Relaxed structures: Li2WF6

One point defect at a time was put into Li2WF6: W-on-Li antisite; F vacancy; O interstitial. The perfect cell has 27 atoms. Its lattice was held, and the atoms relaxed.

Li2WF6 (P-31m), relaxed in LDA (SIESTA):
{"group": "P-31m", "cell": {"a": 4.832, "c": 4.467}, "sites": [["F", "6k", 0, 0.3299, 0.2443], ["Li", "2c", "1/3", "2/3", 0], ["W", "1b", 0, 0, 0.5]]}

A neutral W-on-Li antisite in Li2WF6 (P-31m), 27-atom cell, relaxed in r2SCAN (VASP):
{"group": "R32", "cell": {"a": 8.442, "c": 13.771}, "sites": [["F", "18f", 0.0833, 0.5496, 0.7364], ["F", "18f", 0.0996, 0.8853, 0.7499], ["F", "18f", 0.1024, 0.2253, 0.4171], ["Li", "6c", 0, 0, 0.3389], ["Li", "9d", 0, 0.6373, 0], ["W", "3a", 0, 0, 0], ["W", "9e", 0, 0.3449, 0.5]]}

A neutral W-on-Li antisite in Li2WF6 (P-31m), 27-atom cell, relaxed in PBEsol (Quantum ESPRESSO):
{"group": "R32", "cell": {"a": 8.518, "c": 13.736}, "sites": [["F", "18f", 0.0861, 0.5479, 0.7384], ["F", "18f", 0.102, 0.888, 0.7496], ["F", "18f", 0.1034, 0.2278, 0.4174], ["Li", "6c", 0, 0, 0.3393], ["Li", "9d", 0, 0.6384, 0], ["W", "3a", 0, 0, 0], ["W", "9e", 0, 0.3451, 0.5]]}

A neutral W-on-Li antisite in Li2WF6 (P-31m), 27-atom cell, relaxed in LDA (SIESTA):
{"group": "R32", "cell": {"a": 8.369, "c": 13.401}, "sites": [["F", "18f", 0.0838, 0.549, 0.7385], ["F", "18f", 0.0961, 0.8843, 0.7505], ["F", "18f", 0.104, 0.2243, 0.4173], ["Li", "6c", 0, 0, 0.3392], ["Li", "9d", 0, 0.6373, 0], ["W", "3a", 0, 0, 0], ["W", "9e", 0, 0.3449, 0.5]]}

A neutral F vacancy in Li2WF6 (P-31m), 27-atom cell, relaxed in r2SCAN (VASP):
26
Lattice="2.437 -4.221 4.5902 2.437 4.221 4.5902 -4.874 0 4.5902" pbc="T T T"
W -0.194 0 2.286
F 0.661 -1.392 3.439
F 0.661 1.392 3.439
F -1.403 0 3.958
F 1.687 -2.866 5.611
F 1.554 0 5.637
F 1.687 2.866 5.611
F -0.789 -1.526 5.849
F -0.789 1.526 5.849
W -0.02 0 6.849
F 0.797 -1.391 8.014
F -1.615 0 8.042
F 3.285 0 8.023
F 0.797 1.391 8.014
F -1.576 -2.911 8.142
F -1.576 2.911 8.142
Li -2.453 -1.38 9.095
Li 2.42 -1.408 9.115
Li -2.453 1.38 9.095
Li 2.42 1.408 9.115
Li 0.074 -2.711 9.171
Li 0.074 2.711 9.171
F -0.801 -1.358 10.271
F 1.613 0 10.282
F -0.801 1.358 10.271
W 0.03 0 11.472

A neutral F vacancy in Li2WF6 (P-31m), 27-atom cell, relaxed in PBEsol (Quantum ESPRESSO):
26
Lattice="2.4589 -4.2589 4.5786 2.4589 4.2589 4.5786 -4.9178 0 4.5786" pbc="T T T"
W -0.219 0 2.291
F 0.64 -1.39 3.432
F 0.64 1.39 3.432
F -1.43 0 3.921
F 1.724 -2.912 5.588
F 1.561 0 5.644
F 1.724 2.912 5.588
F -0.793 -1.502 5.831
F -0.793 1.502 5.831
W -0.01 0 6.848
F 0.814 -1.393 7.995
F -1.616 0 8.013
F 3.323 0 7.989
F 0.814 1.393 7.995
F -1.6 -2.938 8.093
F -1.6 2.938 8.093
Li -2.486 -1.397 9.061
Li 2.444 -1.416 9.107
Li -2.486 1.397 9.061
Li 2.444 1.416 9.107
Li 0.069 -2.73 9.151
Li 0.069 2.73 9.151
F -0.79 -1.366 10.257
F 1.64 0 10.29
F -0.79 1.366 10.257
W 0.03 0 11.44

A neutral F vacancy in Li2WF6 (P-31m), 27-atom cell, relaxed in LDA (SIESTA):
26
Lattice="2.4159 -4.1845 4.4669 2.4159 4.1845 4.4669 -4.8318 0 4.4669" pbc="T T T"
W -0.191 0 2.227
F 0.687 -1.38 3.346
F 0.687 1.38 3.346
F -1.403 0 3.81
F 1.657 -2.832 5.446
F 1.657 2.832 5.446
F 1.57 0 5.503
F -0.799 -1.5 5.684
F -0.799 1.5 5.684
W 0 0 6.674
F 0.819 -1.396 7.797
F -1.607 0 7.802
F 3.227 0 7.8
F 0.819 1.396 7.797
F -1.561 -2.879 7.914
F -1.561 2.879 7.914
Li -2.443 -1.379 8.84
Li -2.443 1.379 8.84
Li 0.058 -2.693 8.945
Li 2.401 -1.395 8.891
Li 2.401 1.395 8.891
Li 0.058 2.693 8.945
F -0.808 -1.358 9.999
F 1.631 0 10.043
F -0.808 1.358 9.999
W 0.017 0 11.163

A neutral O interstitial in Li2WF6 (P-31m), 27-atom cell, relaxed in r2SCAN (VASP):
28
Lattice="2.437 -4.221 4.5902 2.437 4.221 4.5902 -4.874 0 4.5902" pbc="T T T"
W 0.056 0.032 2.455
F 0.444 -1.784 3.042
F 0.444 1.847 3.042
F -1.58 0.032 3.581
F 1.132 0.032 4.112
Li 0.014 -2.787 4.683
Li -2.39 -1.351 4.741
Li -2.39 1.415 4.741
Li 0.014 2.85 4.683
F 1.636 -2.934 5.732
F 1.636 2.998 5.732
F -0.672 -1.33 5.834
F -0.672 1.393 5.834
F -3.221 0.032 5.863
O 1.801 0.032 6.291
W 0.225 0.032 6.974
F -1.428 0.032 8.114
F -1.632 -2.792 8.184
F 3.415 0.032 8.237
F -1.632 2.856 8.184
F 0.728 -1.352 8.291
F 0.728 1.415 8.291
Li -2.349 -1.307 9.32
Li -2.349 1.37 9.32
F -0.676 -1.322 10.373
F -0.676 1.385 10.373
F 1.608 0.032 10.458
W 0.033 0.032 11.609

A neutral O interstitial in Li2WF6 (P-31m), 27-atom cell, relaxed in PBEsol (Quantum ESPRESSO):
28
Lattice="2.4589 -4.2589 4.5786 2.4589 4.2589 4.5786 -4.9178 0 4.5786" pbc="T T T"
W 0.053 0.032 2.445
F 0.407 -1.788 3.053
F 0.407 1.851 3.053
F -1.57 0.032 3.577
F 1.201 0.032 4.032
Li 0.014 -2.826 4.669
Li -2.407 -1.371 4.726
Li -2.407 1.435 4.726
Li 0.014 2.89 4.669
F 1.654 -2.988 5.719
F 1.654 3.051 5.719
F -0.667 -1.323 5.83
F -3.269 0.032 5.85
F -0.667 1.387 5.83
O 1.79 0.032 6.243
W 0.221 0.032 6.962
F -1.414 0.032 8.106
F -1.644 -2.84 8.161
F 3.427 0.032 8.189
F -1.644 2.904 8.161
F 0.726 -1.348 8.267
F 0.726 1.411 8.267
Li -2.366 -1.32 9.3
Li -2.366 1.384 9.3
F -0.682 -1.327 10.372
F 1.625 0.032 10.437
F -0.682 1.39 10.372
W 0.04 0.032 11.583

A neutral O interstitial in Li2WF6 (P-31m), 27-atom cell, relaxed in LDA (SIESTA):
28
Lattice="2.4159 -4.1845 4.4669 2.4159 4.1845 4.4669 -4.8318 0 4.4669" pbc="T T T"
W 0.049 0.031 2.385
F 0.453 -1.78 2.963
F 0.453 1.842 2.963
F -1.579 0.031 3.484
F 1.098 0.031 4.021
Li 0.008 -2.771 4.546
Li 0.008 2.833 4.546
Li -2.368 -1.334 4.622
Li 2.469 -1.318 4.602
Li -2.368 1.396 4.622
Li 2.469 1.38 4.602
F 1.622 -2.911 5.561
F 1.622 2.973 5.561
F -0.668 -1.322 5.682
F -3.179 0.031 5.713
F -0.668 1.385 5.682
O 1.802 0.031 6.134
W 0.212 0.031 6.795
F -1.43 0.031 7.911
F -1.587 -2.771 7.96
F 3.373 0.031 8.003
F -1.587 2.833 7.96
F 0.715 -1.354 8.069
F 0.715 1.416 8.069
F -0.675 -1.313 10.101
F -0.675 1.376 10.101
F 1.639 0.031 10.16
W 0.057 0.031 11.29
